Relaxed structures: Pca21 ZrO2(100) on C2/c BiVO4(010)

1 cell of ZrO2(100) on 1 of BiVO4(010), with [010] along [001]; the film is strained by +0.9% and +0.6% in the plane and −0.4% along its normal. The learned potential PET-MAD placed the film on the substrate, for up to three pairs of terminations. DFT then relaxed up to 6 Å on each side of the interface, with the rest of the substrate held and the rest of the film rigid, and the same atoms of each slab alone.

The interface (8 Bi, 60 O, 8 V and 14 Zr atoms), relaxed in r2SCAN+rVV10:
90
Lattice="5.1104 0 0 0.0016 5.1177 0 0 0 53.76" pbc="T T F"
O 2.406 1.825 6.537
O 0.123 3.327 6.566
V 1.275 2.559 7.493
Bi 3.843 5.098 7.524
O 0.452 1.229 8.379
O 2.111 3.873 8.39
O 3.075 1.259 9.335
O 4.592 3.86 9.336
Bi 1.28 0.001 10.239
V 3.83 2.558 10.235
O 5.068 1.871 11.175
O 2.597 3.245 11.18
O 2.556 0.724 12.267
O 0.001 4.394 12.267
V 3.833 0 13.183
Bi 1.278 2.559 13.188
O 4.546 1.271 14.105
O 3.121 3.847 14.105
O 1.991 1.271 15.172
O 0.566 3.847 15.172
V 1.278 0 16.094
Bi 3.834 2.559 16.089
O 0.001 0.724 17.01
O 2.556 4.394 17.01
O 2.555 1.835 18.049
O 0.001 3.282 18.049
Bi 3.833 0 18.97
V 1.278 2.559 18.965
O 0.565 1.288 19.887
O 1.992 3.83 19.887
O 3.12 1.288 20.955
O 4.547 3.829 20.955
Bi 1.278 0 21.871
V 3.834 2.559 21.876
O 0 1.835 22.793
O 2.557 3.282 22.793
O 2.505 0.744 23.828
O 5.108 4.373 23.78
Bi 1.297 2.55 24.709
V 3.833 5.11 24.699
O 4.534 1.251 25.591
O 3.149 3.864 25.64
O 1.93 1.339 26.834
O 0.572 4.083 26.813
Bi 3.907 2.556 27.744
V 1.361 0.064 27.792
O 2.769 4.366 28.472
O 0.296 0.942 28.945
O 5.099 3.551 29.396
O 2.877 1.655 29.635
Zr 3.923 4.986 30.311
Zr 1.23 2.408 30.576
O 2.247 4.189 31.137
O 4.96 1.148 31.605
O 4.97 3.718 31.939
O 2.268 1.63 32.332
Zr 1.225 4.965 32.925
Zr 3.937 2.414 33.224
O 2.908 4.212 33.785
O 0.199 1.137 34.262
O 0.201 3.697 34.514
O 2.919 1.674 34.994
Zr 3.936 4.963 35.539
Zr 1.213 2.405 35.858
O 2.224 4.237 36.404
O 4.94 1.136 36.914
O 4.94 3.696 37.109
O 2.223 1.678 37.621
Zr 1.214 4.962 38.165
Zr 3.934 2.403 38.485
O 2.922 4.233 39.031
O 0.203 1.134 39.54
O 0.206 3.692 39.736
O 2.919 1.674 40.246
Zr 3.936 4.963 40.792
Zr 1.213 2.405 41.111
O 2.224 4.237 41.657
O 4.951 1.147 42.106
O 4.957 3.702 42.443
O 2.255 1.621 42.845
Zr 1.227 4.992 43.447
Zr 3.902 2.411 43.725
O 2.798 4.082 44.351
O 0.122 1.151 44.663
O 0.108 3.698 45.218
O 2.773 1.445 45.461
Zr 3.878 5.015 46.162
Zr 1.246 2.396 46.304
O 2.553 3.813 47.073
O 0.043 1.119 47.248

The strained slab of Pca21 ZrO2(100) alone (28 O and 14 Zr atoms), relaxed in r2SCAN+rVV10:
42
Lattice="5.1104 0 0 0.0016 5.1177 0 0 0 32" pbc="T T F"
O 5.101 3.667 7.078
O 2.595 1.254 7.267
Zr 3.899 4.944 8.014
Zr 1.264 2.454 8.162
O 2.374 4 8.865
O 5.039 1.124 9.101
O 5.026 3.7 9.66
O 2.338 1.529 9.982
Zr 1.238 4.97 10.6
Zr 3.91 2.437 10.877
O 2.89 4.184 11.48
O 0.176 1.143 11.878
O 0.193 3.71 12.216
O 2.913 1.68 12.669
Zr 3.929 4.969 13.215
Zr 1.206 2.411 13.534
O 2.218 4.243 14.08
O 4.933 1.142 14.59
O 4.933 3.702 14.785
O 2.216 1.684 15.297
Zr 1.207 4.968 15.841
Zr 3.927 2.41 16.161
O 2.915 4.239 16.707
O 0.196 1.14 17.216
O 0.199 3.698 17.412
O 2.913 1.68 17.922
Zr 3.929 4.969 18.468
Zr 1.206 2.411 18.787
O 2.218 4.243 19.333
O 4.944 1.153 19.782
O 4.95 3.708 20.119
O 2.248 1.627 20.52
Zr 1.22 4.999 21.123
Zr 3.896 2.417 21.401
O 2.791 4.088 22.027
O 0.115 1.157 22.339
O 0.101 3.704 22.893
O 2.766 1.451 23.137
Zr 3.871 5.021 23.838
Zr 1.24 2.402 23.98
O 2.546 3.819 24.749
O 0.036 1.125 24.924

The interface (8 Bi, 60 O, 8 V and 14 Zr atoms), relaxed in r2SCAN+rVV10:
90
Lattice="5.1104 0 0 0.0016 5.1177 0 0 0 53.76" pbc="T T F"
O 2.017 1.145 6.555
O 0.517 3.979 6.56
V 1.276 0.001 7.497
Bi 3.841 2.563 7.531
O 5.075 0.831 8.403
O 2.606 4.291 8.383
O 2.585 1.801 9.342
O 5.09 3.321 9.335
V 1.279 2.558 10.238
Bi 3.837 5.117 10.24
O 0.594 1.327 11.184
O 1.96 3.794 11.178
O 3.12 1.288 12.286
O 4.547 3.829 12.286
Bi 1.278 0 13.203
V 3.834 2.559 13.208
O 0 1.835 14.124
O 2.557 3.282 14.124
O 2.556 0.724 15.162
O 0.001 4.394 15.162
V 3.833 0 16.078
Bi 1.278 2.559 16.083
O 4.546 1.271 17
O 3.121 3.847 17
O 1.991 1.271 18.068
O 0.566 3.847 18.068
V 1.278 0 18.99
Bi 3.834 2.559 18.985
O 0.001 0.724 19.906
O 2.556 4.394 19.906
O 2.555 1.835 20.944
O 0.001 3.282 20.944
Bi 3.833 0 21.866
V 1.278 2.559 21.86
O 0.565 1.288 22.782
O 1.992 3.83 22.782
O 3.091 1.216 23.837
O 4.575 3.811 23.784
Bi 1.304 0.02 24.707
V 3.832 2.556 24.705
O 2.562 3.282 25.572
O 5.061 1.868 25.668
O 2.486 0.689 26.789
O 4.833 4.402 26.849
Bi 1.246 2.618 27.717
V 3.732 0.099 27.793
O 4.696 1.372 28.545
O 2.941 4.08 28.918
O 2.301 1.52 29.419
O 0.341 3.642 29.573
Zr 3.913 2.532 30.422
Zr 1.485 5.09 30.429
O 4.942 0.892 31.149
O 2.614 3.808 31.576
O 2.585 1.255 31.938
O 5.057 3.432 32.223
Zr 3.95 0.011 32.903
Zr 1.539 2.575 33.186
O 0.513 0.787 33.758
O 2.915 3.842 34.227
O 2.916 1.284 34.496
O 0.521 3.315 34.963
Zr 1.536 0.026 35.508
Zr 3.925 2.584 35.828
O 4.935 0.752 36.373
O 2.542 3.853 36.883
O 2.541 1.294 37.079
O 4.936 3.311 37.59
Zr 3.924 0.027 38.135
Zr 1.536 2.586 38.454
O 0.522 0.756 39.001
O 2.916 3.855 39.51
O 2.917 1.297 39.705
O 0.521 3.315 40.216
Zr 1.536 0.026 40.761
Zr 3.925 2.584 41.08
O 4.935 0.752 41.626
O 2.554 3.842 42.075
O 2.558 1.287 42.413
O 4.967 3.368 42.814
Zr 3.939 5.114 43.417
Zr 1.504 2.578 43.694
O 0.399 0.907 44.32
O 2.835 3.838 44.632
O 2.819 1.291 45.187
O 0.376 3.544 45.431
Zr 1.479 5.092 46.131
Zr 3.958 2.594 46.274
O 0.153 1.176 47.042
O 2.756 3.87 47.218
